Relaxed point defects in KSr5Mn6O18 (P63/mcm)

Each is one defect in a periodic cell, named by the atoms that it adds and removes. Nearby atoms may have rearranged, and its site needn't be the most stable one. Unless it was free, the lattice is the bulk crystal's, which may come from another functional.

One O vacancy (K2Mn12O35Sr10), relaxed in r2SCAN+U:
59
Lattice="0 0 -9.0845 -4.739 -8.2081 0 -4.739 8.2081 0" pbc="T T T"
O -7.018 -4.035 -9.052
O -7.039 1.411 -9.082
O -2.458 1.426 -9.078
O -6.99 -1.428 -9.025
O -4.777 5.353 -9
Mn -3.228 5.476 -8.162
Mn -3.185 -5.454 -8.074
Mn -3.192 -0.011 -8.073
O -3.94 -4.213 -6.813
Sr -1.722 -2.707 -6.813
O -8.367 -1.532 -6.813
O -3.955 -1.248 -6.813
O -1.789 -0.043 -6.813
Sr -6.342 0.153 -6.813
O -3.908 1.231 -6.813
O -8.589 1.529 -6.813
Sr -1.536 2.543 -6.813
O -6.478 2.816 -6.813
O -3.582 4.237 -6.813
Mn -3.185 -5.454 -5.553
Mn -3.192 -0.011 -5.554
Mn -3.228 5.476 -5.465
O -7.018 -4.035 -4.575
O -6.99 -1.428 -4.602
O -4.777 5.353 -4.627
O -4.745 -5.434 -4.526
O -2.408 -4.09 -4.519
O -2.44 -1.403 -4.526
O -4.743 0.013 -4.52
K -0.011 0.01 -4.541
O -7.039 1.411 -4.545
O -2.458 1.426 -4.549
Sr -4.761 2.698 -4.479
Sr -4.7 -2.741 -4.311
Mn -6.319 -5.469 -3.531
Mn -1.601 -2.736 -3.52
Mn -6.316 0.002 -3.529
O -5.584 -4.218 -2.271
Sr -7.901 -2.699 -2.271
O -3.011 -2.733 -2.271
O -5.584 -1.253 -2.271
O -7.721 -0.038 -2.271
Sr -3.088 0.041 -2.271
O -5.604 1.236 -2.271
O -0.919 1.524 -2.271
Sr -7.932 2.631 -2.271
O -3.029 2.811 -2.271
O -5.612 4.222 -2.271
O -5.598 6.666 -2.271
Mn -6.319 -5.469 -1.012
Mn -1.601 -2.736 -1.022
Mn -6.316 0.002 -1.013
Sr -4.7 -2.741 -0.231
Sr -4.761 2.698 -0.063
O -4.745 -5.434 -0.016
O -2.408 -4.09 -0.024
O -2.44 -1.403 -0.016
O -4.743 0.013 -0.023
K -0.011 0.01 -0.001
